Relaxed structures from a DFT study of MeSH adsorbed on bare C54-TiSi2(001)

They can include metastable forms and reference structures, such as a clean host or a free molecule. Learned potentials proposed many of the starting structures, and made any amorphous part.

A slab (CH4SSi64Ti32), relaxed in r2SCAN+rVV10 with the first 48 atoms held:
102
Lattice="12.5473 0 0 -1.763 12.492 0 0 0 27" pbc="T T F"
Si 4.962 0.254 5
Ti 2.242 0.781 5
Si 12.07 1.307 5
Si 9.447 1.816 5
Ti 6.727 2.342 5
Si 4.008 2.869 5
Si 1.384 3.377 5
Ti 11.212 3.904 5
Si 8.493 4.43 5
Si 5.869 4.939 5
Ti 3.15 5.465 5
Si 0.43 5.992 5
Si 10.354 6.5 5
Ti 7.635 7.027 5
Si 4.915 7.553 5
Si 2.292 8.062 5
Ti -0.428 8.588 5
Si 9.4 9.115 5
Si 6.776 9.623 5
Ti 4.057 10.15 5
Si 1.337 10.676 5
Si -1.286 11.184 5
Ti 8.542 11.711 5
Si 5.822 12.238 5
Ti 0 0 7.127
Si 9.828 0.527 7.127
Si 7.204 1.035 7.127
Ti 4.485 1.562 7.127
Si 1.765 2.088 7.127
Si 11.689 2.596 7.127
Ti 8.97 3.123 7.127
Si 6.25 3.65 7.127
Si 3.627 4.158 7.127
Ti 0.907 4.684 7.127
Si 10.735 5.211 7.127
Si 8.112 5.719 7.127
Ti 5.392 6.246 7.127
Si 2.673 6.773 7.127
Si 0.049 7.281 7.127
Ti 9.877 7.808 7.127
Si 7.157 8.334 7.127
Si 4.534 8.842 7.127
Ti 1.815 9.369 7.127
Si -0.905 9.896 7.127
Si 9.019 10.404 7.127
Ti 6.299 10.931 7.127
Si 3.58 11.457 7.127
Si 0.956 11.965 7.127
Ti 6.277 0.001 9.247
Ti 2.696 3.123 9.248
Ti -0.879 6.247 9.247
Ti 8.086 9.368 9.248
Si 3.537 0.577 9.289
Si 0.906 1.08 9.275
Ti 10.756 1.562 9.349
Si 8.064 2.056 9.262
Si 5.428 2.544 9.288
Si -0.034 3.692 9.316
Si 9.88 4.196 9.255
Ti 7.179 4.685 9.349
Si 4.481 5.18 9.261
Si 1.853 5.668 9.293
Si 8.933 6.825 9.289
Si 6.298 7.319 9.261
Ti 3.603 7.808 9.349
Si 0.905 8.302 9.263
Si 10.822 8.789 9.285
Si 5.353 9.949 9.291
Si 2.725 10.44 9.262
Ti 0.026 10.93 9.34
Si 9.882 11.419 9.257
Si 7.245 11.912 9.29
Si 11.268 0.018 11.384
Ti 8.596 0.732 11.382
Si 3.177 1.924 11.434
Si 10.227 3.092 11.372
Si 7.712 3.164 11.399
Ti 5.04 3.867 11.385
Ti 9.338 5.514 11.388
Si 6.659 6.215 11.394
Si 4.145 6.291 11.395
Ti 1.444 6.985 11.392
Ti 5.76 8.641 11.39
Si 3.074 9.33 11.394
Si 0.559 9.424 11.395
Ti 10.417 10.096 11.387
Ti 2.179 11.758 11.396
Si -0.516 12.419 11.387
Si 5.853 1.181 11.469
Ti 0.38 2.379 11.473
Si 2.271 4.323 11.454
Si -0.472 5.098 11.483
Si 11.24 7.448 11.455
Si 8.505 8.185 11.47
Si 7.682 10.541 11.477
Si 4.911 11.316 11.473
S 0.488 2.362 14.04
H 0.397 3.681 14.302
H 10.633 2.457 14.381
H 11.313 0.826 14.564
C 11.453 1.878 14.804
H 11.517 2.007 15.883

A slab (CH4SSi64Ti32), relaxed in r2SCAN+rVV10 with the first 48 atoms held:
102
Lattice="12.5473 0 0 -1.763 12.492 0 0 0 27" pbc="T T F"
Si 4.962 0.254 5
Ti 2.242 0.781 5
Si 12.07 1.307 5
Si 9.447 1.816 5
Ti 6.727 2.342 5
Si 4.008 2.869 5
Si 1.384 3.377 5
Ti 11.212 3.904 5
Si 8.493 4.43 5
Si 5.869 4.939 5
Ti 3.15 5.465 5
Si 0.43 5.992 5
Si 10.354 6.5 5
Ti 7.635 7.027 5
Si 4.915 7.553 5
Si 2.292 8.062 5
Ti -0.428 8.588 5
Si 9.4 9.115 5
Si 6.776 9.623 5
Ti 4.057 10.15 5
Si 1.337 10.676 5
Si -1.286 11.184 5
Ti 8.542 11.711 5
Si 5.822 12.238 5
Ti 0 0 7.127
Si 9.828 0.527 7.127
Si 7.204 1.035 7.127
Ti 4.485 1.562 7.127
Si 1.765 2.088 7.127
Si 11.689 2.596 7.127
Ti 8.97 3.123 7.127
Si 6.25 3.65 7.127
Si 3.627 4.158 7.127
Ti 0.907 4.684 7.127
Si 10.735 5.211 7.127
Si 8.112 5.719 7.127
Ti 5.392 6.246 7.127
Si 2.673 6.773 7.127
Si 0.049 7.281 7.127
Ti 9.877 7.808 7.127
Si 7.157 8.334 7.127
Si 4.534 8.842 7.127
Ti 1.815 9.369 7.127
Si -0.905 9.896 7.127
Si 9.019 10.404 7.127
Ti 6.299 10.931 7.127
Si 3.58 11.457 7.127
Si 0.956 11.965 7.127
Ti 6.278 0.001 9.248
Ti 2.698 3.122 9.246
Ti -0.879 6.247 9.245
Ti 8.084 9.367 9.245
Si 3.532 0.579 9.288
Si 0.908 1.078 9.281
Si 8.065 2.055 9.263
Si 5.43 2.542 9.287
Si -0.03 3.691 9.318
Si 9.879 4.194 9.258
Si 4.482 5.181 9.259
Si 1.852 5.667 9.293
Si 8.933 6.827 9.287
Si 6.298 7.319 9.261
Ti 3.604 7.808 9.346
Si 0.907 8.299 9.264
Si 10.822 8.789 9.285
Si 5.352 9.947 9.291
Si 2.724 10.439 9.261
Ti 0.027 10.931 9.344
Si 9.889 11.414 9.253
Si 7.243 11.913 9.291
Ti 10.756 1.562 9.353
Ti 7.18 4.684 9.35
Si 11.249 -0.001 11.368
Ti 8.59 0.729 11.385
Si 3.175 1.929 11.444
Si 10.244 3.105 11.383
Si 7.725 3.166 11.398
Ti 5.047 3.868 11.381
Ti 9.331 5.519 11.386
Si 6.649 6.211 11.393
Si 4.135 6.289 11.393
Ti 1.438 6.975 11.392
Ti 5.757 8.639 11.39
Si 3.07 9.326 11.394
Si 0.558 9.418 11.398
Ti 10.418 10.095 11.388
Ti 2.173 11.752 11.392
Si -0.53 12.419 11.4
Si 5.839 1.181 11.468
Ti 0.386 2.388 11.466
Si 2.3 4.314 11.462
Si -0.496 5.097 11.484
Si 11.238 7.445 11.456
Si 8.505 8.181 11.463
Si 7.673 10.532 11.477
Si 4.908 11.315 11.473
S -0.028 2.301 14.009
H -0.009 3.618 14.298
H 2.331 2.436 14.522
H 1.669 0.794 14.657
C 1.496 1.843 14.89
H 1.35 1.967 15.961

A slab (CH4SSi64Ti32), relaxed in r2SCAN+rVV10 with the first 48 atoms held:
102
Lattice="12.5473 0 0 -1.763 12.492 0 0 0 27" pbc="T T F"
Si 4.962 0.254 5
Ti 2.242 0.781 5
Si 12.07 1.307 5
Si 9.447 1.816 5
Ti 6.727 2.342 5
Si 4.008 2.869 5
Si 1.384 3.377 5
Ti 11.212 3.904 5
Si 8.493 4.43 5
Si 5.869 4.939 5
Ti 3.15 5.465 5
Si 0.43 5.992 5
Si 10.354 6.5 5
Ti 7.635 7.027 5
Si 4.915 7.553 5
Si 2.292 8.062 5
Ti -0.428 8.588 5
Si 9.4 9.115 5
Si 6.776 9.623 5
Ti 4.057 10.15 5
Si 1.337 10.676 5
Si -1.286 11.184 5
Ti 8.542 11.711 5
Si 5.822 12.238 5
Ti 0 0 7.127
Si 9.828 0.527 7.127
Si 7.204 1.035 7.127
Ti 4.485 1.562 7.127
Si 1.765 2.088 7.127
Si 11.689 2.596 7.127
Ti 8.97 3.123 7.127
Si 6.25 3.65 7.127
Si 3.627 4.158 7.127
Ti 0.907 4.684 7.127
Si 10.735 5.211 7.127
Si 8.112 5.719 7.127
Ti 5.392 6.246 7.127
Si 2.673 6.773 7.127
Si 0.049 7.281 7.127
Ti 9.877 7.808 7.127
Si 7.157 8.334 7.127
Si 4.534 8.842 7.127
Ti 1.815 9.369 7.127
Si -0.905 9.896 7.127
Si 9.019 10.404 7.127
Ti 6.299 10.931 7.127
Si 3.58 11.457 7.127
Si 0.956 11.965 7.127
Ti 6.273 0.002 9.249
Ti 2.693 3.122 9.248
Ti -0.88 6.248 9.248
Ti 8.086 9.369 9.244
Si 3.539 0.58 9.288
Si 0.906 1.069 9.262
Ti 10.761 1.56 9.347
Si 8.062 2.044 9.277
Si 5.436 2.543 9.293
Si -0.038 3.704 9.291
Si 9.869 4.198 9.255
Ti 7.18 4.685 9.338
Si 4.483 5.175 9.262
Si 1.854 5.667 9.291
Si 8.931 6.826 9.287
Si 6.301 7.313 9.264
Ti 3.603 7.807 9.349
Si 0.908 8.296 9.261
Si 10.821 8.79 9.288
Si 5.355 9.947 9.291
Si 2.724 10.436 9.261
Si 9.873 11.424 9.259
Si 7.239 11.925 9.314
Ti 0.026 10.931 9.351
Si 11.273 0.031 11.388
Ti 0.373 2.394 11.384
Si 10.256 3.106 11.372
Si 7.725 3.201 11.39
Ti 5.032 3.86 11.396
Ti 9.335 5.517 11.389
Si 6.651 6.191 11.397
Si 4.136 6.286 11.393
Ti 1.446 6.974 11.389
Ti 5.766 8.636 11.392
Si 3.062 9.326 11.394
Si 0.549 9.399 11.394
Ti 10.415 10.1 11.386
Ti 2.165 11.751 11.384
Si -0.519 12.452 11.398
Ti 8.591 0.739 11.478
Si 5.81 1.189 11.45
Si 3.122 1.942 11.468
Si 2.296 4.299 11.474
Si -0.477 5.077 11.479
Si 11.244 7.431 11.467
Si 8.509 8.172 11.457
Si 7.678 10.53 11.47
Si 4.926 11.289 11.452
S 8.587 0.568 14.046
H 7.597 1.423 14.361
H 9.993 2.517 14.388
H 10.857 0.974 14.564
C 9.944 1.514 14.809
H 9.808 1.541 15.888

A slab (CH4SSi64Ti32), relaxed in r2SCAN+rVV10 with the first 48 atoms held:
102
Lattice="12.5473 0 0 -1.763 12.492 0 0 0 27" pbc="T T F"
Si 4.962 0.254 5
Ti 2.242 0.781 5
Si 12.07 1.307 5
Si 9.447 1.816 5
Ti 6.727 2.342 5
Si 4.008 2.869 5
Si 1.384 3.377 5
Ti 11.212 3.904 5
Si 8.493 4.43 5
Si 5.869 4.939 5
Ti 3.15 5.465 5
Si 0.43 5.992 5
Si 10.354 6.5 5
Ti 7.635 7.027 5
Si 4.915 7.553 5
Si 2.292 8.062 5
Ti -0.428 8.588 5
Si 9.4 9.115 5
Si 6.776 9.623 5
Ti 4.057 10.15 5
Si 1.337 10.676 5
Si -1.286 11.184 5
Ti 8.542 11.711 5
Si 5.822 12.238 5
Ti 0 0 7.127
Si 9.828 0.527 7.127
Si 7.204 1.035 7.127
Ti 4.485 1.562 7.127
Si 1.765 2.088 7.127
Si 11.689 2.596 7.127
Ti 8.97 3.123 7.127
Si 6.25 3.65 7.127
Si 3.627 4.158 7.127
Ti 0.907 4.684 7.127
Si 10.735 5.211 7.127
Si 8.112 5.719 7.127
Ti 5.392 6.246 7.127
Si 2.673 6.773 7.127
Si 0.049 7.281 7.127
Ti 9.877 7.808 7.127
Si 7.157 8.334 7.127
Si 4.534 8.842 7.127
Ti 1.815 9.369 7.127
Si -0.905 9.896 7.127
Si 9.019 10.404 7.127
Ti 6.299 10.931 7.127
Si 3.58 11.457 7.127
Si 0.956 11.965 7.127
Ti 2.698 3.125 9.249
Ti -0.881 6.246 9.249
Ti 8.091 9.37 9.242
Ti 4.507 12.491 9.246
Si 3.537 0.58 9.29
Si 0.908 1.071 9.262
Ti 10.759 1.561 9.339
Si 8.07 2.051 9.257
Si 5.429 2.544 9.291
Si -0.046 3.703 9.29
Si 9.876 4.204 9.276
Ti 7.178 4.685 9.345
Si 4.487 5.176 9.262
Si 1.853 5.666 9.287
Si 8.94 6.81 9.318
Si 6.307 7.31 9.261
Si 0.906 8.302 9.259
Si 10.822 8.791 9.292
Si 5.356 9.949 9.288
Si 2.722 10.441 9.261
Ti 0.026 10.931 9.349
Si 9.874 11.426 9.264
Si 7.245 11.913 9.288
Ti 3.604 7.807 9.352
Si 11.289 0.056 11.399
Ti 8.602 0.731 11.391
Ti 0.357 2.386 11.393
Si 10.207 3.044 11.384
Si 7.675 3.142 11.378
Ti 5.015 3.852 11.388
Si -0.407 5.055 11.444
Si 6.675 6.212 11.393
Si 4.153 6.286 11.396
Ti 1.469 6.989 11.381
Ti 5.763 8.638 11.386
Si 3.076 9.337 11.394
Si 0.562 9.408 11.395
Ti 10.409 10.102 11.392
Ti 2.18 11.763 11.388
Si -0.507 12.453 11.393
Si 5.862 1.165 11.477
Si 3.093 1.947 11.475
Si 2.263 4.306 11.469
Ti 9.359 5.509 11.483
Si 11.254 7.442 11.463
Si 8.494 8.212 11.47
Si 7.665 10.568 11.455
Si 4.933 11.305 11.465
S 9.201 5.644 14.051
H 8.221 4.767 14.343
H 10.64 3.73 14.411
H 11.454 5.291 14.655
C 10.548 4.721 14.852
H 10.361 4.668 15.922

A slab (CH4SSi64Ti32), relaxed in rev-vdW-DF2 with the first 48 atoms held:
102
Lattice="12.6175 0 0 -1.7729 12.5619 0 0 0 27.1512" pbc="T T F"
Si 4.99 0.255 5.028
Ti 2.255 0.785 5.028
Si 12.138 1.314 5.028
Si 9.5 1.826 5.028
Ti 6.765 2.355 5.028
Si 4.03 2.885 5.028
Si 1.392 3.396 5.028
Ti 11.275 3.926 5.028
Si 8.541 4.455 5.028
Si 5.902 4.967 5.028
Ti 3.168 5.496 5.028
Si 0.432 6.026 5.028
Si 10.412 6.536 5.028
Ti 7.678 7.066 5.028
Si 4.942 7.595 5.028
Si 2.305 8.107 5.028
Ti -0.43 8.636 5.028
Si 9.453 9.166 5.028
Si 6.814 9.677 5.028
Ti 4.08 10.207 5.028
Si 1.344 10.736 5.028
Si -1.293 11.247 5.028
Ti 8.59 11.777 5.028
Si 5.855 12.306 5.028
Ti 0 0 7.167
Si 9.883 0.53 7.167
Si 7.244 1.041 7.167
Ti 4.51 1.571 7.167
Si 1.775 2.1 7.167
Si 11.755 2.611 7.167
Ti 9.02 3.141 7.167
Si 6.285 3.67 7.167
Si 3.647 4.181 7.167
Ti 0.912 4.71 7.167
Si 10.795 5.24 7.167
Si 8.157 5.751 7.167
Ti 5.422 6.281 7.167
Si 2.688 6.811 7.167
Si 0.049 7.322 7.167
Ti 9.932 7.852 7.167
Si 7.197 8.381 7.167
Si 4.559 8.892 7.167
Ti 1.825 9.421 7.167
Si -0.91 9.951 7.167
Si 9.069 10.462 7.167
Ti 6.334 10.992 7.167
Si 3.6 11.521 7.167
Si 0.961 12.032 7.167
Ti 6.314 -0.001 9.299
Si 3.565 0.571 9.336
Si 0.909 1.077 9.327
Si 8.114 2.074 9.314
Si 5.453 2.56 9.336
Ti 2.712 3.14 9.305
Si 9.929 4.215 9.308
Si 4.51 5.216 9.313
Si 1.854 5.708 9.34
Ti -0.886 6.284 9.298
Si 8.989 6.86 9.339
Si 6.33 7.353 9.314
Si 0.912 8.356 9.315
Si 10.875 8.844 9.334
Ti 8.132 9.421 9.3
Si 5.391 10 9.341
Si 2.738 10.49 9.315
Si 9.942 11.489 9.31
Si 7.279 11.982 9.34
Ti 10.819 1.572 9.393
Si -0.027 3.712 9.364
Ti 7.217 4.711 9.394
Ti 3.624 7.851 9.393
Ti 0.026 10.992 9.384
Ti 8.638 0.745 11.436
Si 10.297 3.093 11.439
Ti 5.056 3.89 11.435
Ti 9.401 5.54 11.444
Ti 1.441 7.036 11.446
Ti 5.801 8.681 11.445
Ti 10.466 10.16 11.441
Si 11.327 0.039 11.45
Si 5.881 1.195 11.532
Si 3.216 1.9 11.486
Ti 0.388 2.385 11.517
Si 7.752 3.204 11.463
Si 2.238 4.378 11.503
Si 6.705 6.229 11.461
Si 4.16 6.34 11.462
Si 11.289 7.503 11.517
Si 8.568 8.222 11.532
Si 3.099 9.357 11.459
Si 0.555 9.502 11.459
Si 7.703 10.613 11.537
Si 4.961 11.371 11.536
Ti 2.206 11.813 11.451
Si -0.507 12.473 11.457
Si -0.465 5.131 11.554
S 0.536 2.396 14.074
H 0.414 3.726 14.33
H 10.736 2.44 14.428
H 11.463 0.818 14.65
C 11.578 1.888 14.865
H 11.643 2.049 15.947

A slab (CH4SSi64Ti32), relaxed in vdW-DF2 with the first 48 atoms held:
102
Lattice="12.8861 0 0 -1.8106 12.8293 0 0 0 27.729" pbc="T T F"
Si 5.096 0.261 5.135
Ti 2.303 0.802 5.135
Si 12.396 1.342 5.135
Si 9.702 1.865 5.135
Ti 6.909 2.405 5.135
Si 4.116 2.946 5.135
Si 1.421 3.468 5.135
Ti 11.515 4.009 5.135
Si 8.722 4.55 5.135
Si 6.028 5.072 5.135
Ti 3.235 5.613 5.135
Si 0.442 6.154 5.135
Si 10.634 6.676 5.135
Ti 7.841 7.217 5.135
Si 5.048 7.757 5.135
Si 2.354 8.28 5.135
Ti -0.44 8.82 5.135
Si 9.654 9.361 5.135
Si 6.959 9.883 5.135
Ti 4.166 10.424 5.135
Si 1.373 10.964 5.135
Si -1.321 11.486 5.135
Ti 8.773 12.027 5.135
Si 5.979 12.568 5.135
Ti 0 0 7.319
Si 10.093 0.541 7.319
Si 7.399 1.063 7.319
Ti 4.606 1.604 7.319
Si 1.813 2.144 7.319
Si 12.005 2.666 7.319
Ti 9.212 3.207 7.319
Si 6.419 3.749 7.319
Si 3.725 4.27 7.319
Ti 0.931 4.811 7.319
Si 11.025 5.352 7.319
Si 8.331 5.873 7.319
Ti 5.538 6.415 7.319
Si 2.745 6.956 7.319
Si 0.05 7.478 7.319
Ti 10.144 8.019 7.319
Si 7.35 8.559 7.319
Si 4.656 9.081 7.319
Ti 1.864 9.622 7.319
Si -0.929 10.163 7.319
Si 9.262 10.685 7.319
Ti 6.469 11.226 7.319
Si 3.677 11.766 7.319
Si 0.982 12.288 7.319
Si 10.057 4.369 9.428
Si 3.657 0.542 9.465
Ti 10.995 1.649 9.544
Si 8.222 2.202 9.516
Si 5.629 2.599 9.545
Ti 2.8 3.204 9.518
Si 0.118 3.695 9.466
Si 4.61 5.397 9.477
Si 1.804 5.866 9.539
Si 9.146 7.057 9.492
Si 6.509 7.388 9.516
Ti 3.69 8.028 9.508
Si 11.102 9.033 9.466
Si 5.658 10.127 9.496
Si 2.682 10.685 9.482
Si 10.205 11.757 9.452
Si 7.283 12.339 9.477
Si 0.875 1.05 9.562
Ti 7.399 4.782 9.578
Ti 11.973 6.389 9.584
Si 0.944 8.584 9.56
Ti 8.299 9.656 9.57
Ti 0.001 11.231 9.573
Ti 4.619 12.784 9.613
Si 4.144 10.266 11.348
Si 11.403 3.764 11.375
Si 8.884 12.347 11.416
Ti 4.881 3.974 11.53
Ti 8.494 0.77 11.62
Si 3.246 1.625 11.604
Ti 9.621 5.761 11.611
Si 4.063 6.548 11.626
Ti 6.148 8.706 11.628
Ti 10.677 10.433 11.576
Ti 2.24 12.041 11.625
Ti 0.746 2.523 11.738
Si 2.269 4.708 11.663
Si 6.561 6.084 11.718
Ti 1.305 7.166 11.682
Si 11.519 7.994 11.662
Si 0.751 9.758 11.717
Si -0.748 12.732 11.716
Si 8.823 3.308 11.759
Si 9.023 8.276 11.752
Si 5.698 1.524 11.864
Si 8.094 10.29 12.508
Si -0.795 5.872 12.559
Si 4.681 12.293 12.637
H 11.029 2.222 14.269
S 0.583 2.519 14.383
H 11.907 0.709 14.611
H 0.227 3.811 14.605
C 11.829 1.768 14.85
H 11.67 1.904 15.917

A slab (CH4SSi64Ti32), relaxed in optB88-vdW with the first 48 atoms held:
102
Lattice="12.6778 0 0 -1.7814 12.6219 0 0 0 27.2808" pbc="T T F"
Si 5.014 0.257 5.052
Ti 2.265 0.789 5.052
Si 12.195 1.321 5.052
Si 9.545 1.835 5.052
Ti 6.797 2.366 5.052
Si 4.05 2.899 5.052
Si 1.398 3.412 5.052
Ti 11.329 3.945 5.052
Si 8.581 4.476 5.052
Si 5.93 4.99 5.052
Ti 3.183 5.522 5.052
Si 0.434 6.054 5.052
Si 10.462 6.568 5.052
Ti 7.714 7.1 5.052
Si 4.966 7.632 5.052
Si 2.316 8.146 5.052
Ti -0.433 8.677 5.052
Si 9.498 9.21 5.052
Si 6.847 9.723 5.052
Ti 4.099 10.256 5.052
Si 1.351 10.787 5.052
Si -1.299 11.3 5.052
Ti 8.631 11.833 5.052
Si 5.883 12.365 5.052
Ti 0 0 7.201
Si 9.93 0.532 7.201
Si 7.279 1.046 7.201
Ti 4.532 1.578 7.201
Si 1.783 2.11 7.201
Si 11.811 2.623 7.201
Ti 9.063 3.156 7.201
Si 6.315 3.688 7.201
Si 3.665 4.201 7.201
Ti 0.916 4.733 7.201
Si 10.847 5.265 7.201
Si 8.196 5.779 7.201
Ti 5.448 6.311 7.201
Si 2.701 6.843 7.201
Si 0.049 7.357 7.201
Ti 9.98 7.889 7.201
Si 7.231 8.421 7.201
Si 4.581 8.934 7.201
Ti 1.834 9.466 7.201
Si -0.914 9.999 7.201
Si 9.113 10.512 7.201
Ti 6.364 11.045 7.201
Si 3.617 11.576 7.201
Si 0.966 12.089 7.201
Si 3.577 0.554 9.334
Si 8.128 2.142 9.34
Si 5.462 2.558 9.349
Si 10.016 4.177 9.339
Ti -0.873 6.307 9.314
Si 9.04 6.866 9.345
Si 0.927 8.402 9.346
Si 2.764 10.514 9.329
Si 10.078 11.517 9.338
Si 7.185 12.139 9.326
Ti 4.552 12.62 9.342
Si 0.891 1.074 9.41
Ti 10.883 1.573 9.403
Ti 2.722 3.153 9.372
Si -0.008 3.718 9.393
Ti 7.251 4.748 9.398
Si 4.55 5.218 9.356
Si 1.878 5.749 9.358
Si 6.389 7.373 9.38
Ti 3.667 7.863 9.441
Si 10.937 8.86 9.378
Si 5.438 10.062 9.442
Ti 0.023 11.037 9.434
Ti 8.175 9.48 9.475
Si 8.681 12 11.231
Ti 5.099 3.822 11.44
Ti 9.565 5.496 11.444
Ti 2.117 11.802 11.429
Ti 8.405 0.85 11.471
Si 3.212 1.718 11.457
Si 10.38 2.988 11.464
Si 7.861 3.385 11.486
Si 2.192 4.523 11.532
Si 6.77 6.205 11.532
Si 4.178 6.256 11.537
Ti 1.473 7.09 11.461
Ti 5.786 8.666 11.503
Si 3.145 9.433 11.478
Si 0.601 9.536 11.494
Ti 10.537 10.177 11.507
Si -0.75 12.511 11.523
Si 5.693 1.088 11.608
Ti 0.511 2.475 11.576
Si -0.434 5.151 11.553
Si 11.457 7.531 11.568
Si 8.935 7.96 11.559
Si 4.882 11.428 11.68
Si 7.925 9.945 12.259
S 0.516 2.298 14.13
H 11.738 0.423 14.298
H 10.785 1.934 14.286
H 0.148 3.546 14.516
C 11.67 1.439 14.696
H 11.649 1.421 15.788

A slab (CH4SSi64Ti32), relaxed in RPBE with the first 48 atoms held:
102
Lattice="12.7079 0 0 -1.7856 12.6519 0 0 0 27.3456" pbc="T T F"
Si 5.026 0.257 5.064
Ti 2.271 0.791 5.064
Si 12.225 1.324 5.064
Si 9.568 1.839 5.064
Ti 6.813 2.372 5.064
Si 4.059 2.906 5.064
Si 1.402 3.42 5.064
Ti 11.355 3.954 5.064
Si 8.602 4.487 5.064
Si 5.944 5.002 5.064
Ti 3.19 5.535 5.064
Si 0.435 6.069 5.064
Si 10.486 6.583 5.064
Ti 7.733 7.117 5.064
Si 4.978 7.65 5.064
Si 2.321 8.165 5.064
Ti -0.433 8.698 5.064
Si 9.52 9.232 5.064
Si 6.863 9.746 5.064
Ti 4.109 10.28 5.064
Si 1.354 10.813 5.064
Si -1.302 11.327 5.064
Ti 8.651 11.861 5.064
Si 5.896 12.395 5.064
Ti 0 0 7.218
Si 9.954 0.534 7.218
Si 7.296 1.048 7.218
Ti 4.542 1.582 7.218
Si 1.788 2.115 7.218
Si 11.839 2.629 7.218
Ti 9.085 3.163 7.218
Si 6.33 3.697 7.218
Si 3.673 4.211 7.218
Ti 0.919 4.744 7.218
Si 10.872 5.278 7.218
Si 8.216 5.792 7.218
Ti 5.461 6.326 7.218
Si 2.707 6.86 7.218
Si 0.05 7.374 7.218
Ti 10.003 7.908 7.218
Si 7.249 8.441 7.218
Si 4.592 8.955 7.218
Ti 1.838 9.489 7.218
Si -0.917 10.023 7.218
Si 9.134 10.537 7.218
Ti 6.38 11.071 7.218
Si 3.626 11.604 7.218
Si 0.968 12.118 7.218
Si 3.583 0.576 9.402
Si 0.916 1.094 9.399
Si 8.169 2.085 9.379
Si 5.498 2.575 9.405
Ti 2.734 3.163 9.37
Si -0.031 3.736 9.444
Si 10.008 4.242 9.375
Si 4.541 5.251 9.379
Si 1.873 5.749 9.407
Ti -0.892 6.328 9.36
Si 9.049 6.91 9.41
Si 6.379 7.407 9.38
Si 0.915 8.416 9.38
Si 10.957 8.906 9.405
Ti 8.191 9.489 9.362
Si 5.425 10.073 9.411
Si 2.76 10.567 9.38
Si 10.007 11.572 9.376
Si 7.336 12.067 9.41
Ti 4.573 12.65 9.361
Ti 10.895 1.583 9.457
Ti 7.27 4.744 9.46
Ti 3.65 7.907 9.46
Ti 0.025 11.072 9.451
Si 11.403 0.035 11.528
Ti 8.695 0.749 11.524
Si 10.369 3.113 11.518
Si 7.809 3.218 11.533
Ti 5.093 3.916 11.518
Ti 9.474 5.577 11.527
Si 6.754 6.285 11.535
Si 4.191 6.375 11.537
Ti 1.447 7.087 11.527
Ti 5.847 8.744 11.53
Si 3.12 9.434 11.531
Si 0.559 9.561 11.532
Ti 10.535 10.234 11.525
Ti 2.226 11.898 11.533
Si -0.514 12.573 11.526
Si 5.919 1.204 11.607
Si 3.253 1.903 11.557
Ti 0.399 2.407 11.636
Si 2.251 4.421 11.574
Si -0.464 5.162 11.623
Si 11.367 7.557 11.592
Si 8.634 8.278 11.606
Si 7.754 10.693 11.608
Si 5 11.448 11.609
S 0.638 2.446 14.269
H 0.549 3.778 14.498
H 10.948 2.501 14.789
H 11.697 0.895 15.042
C 11.82 1.974 15.19
H 11.96 2.188 16.256

The free adsorbate (CH4S), relaxed in optB88-vdW:
6
CH4S
C -0.499 -0.005 -0.013
S 1.178 -0.628 -0.386
H -0.657 0.987 -0.442
H -1.191 -0.708 -0.483
H -0.688 0.01 1.063
H 1.857 0.343 0.26
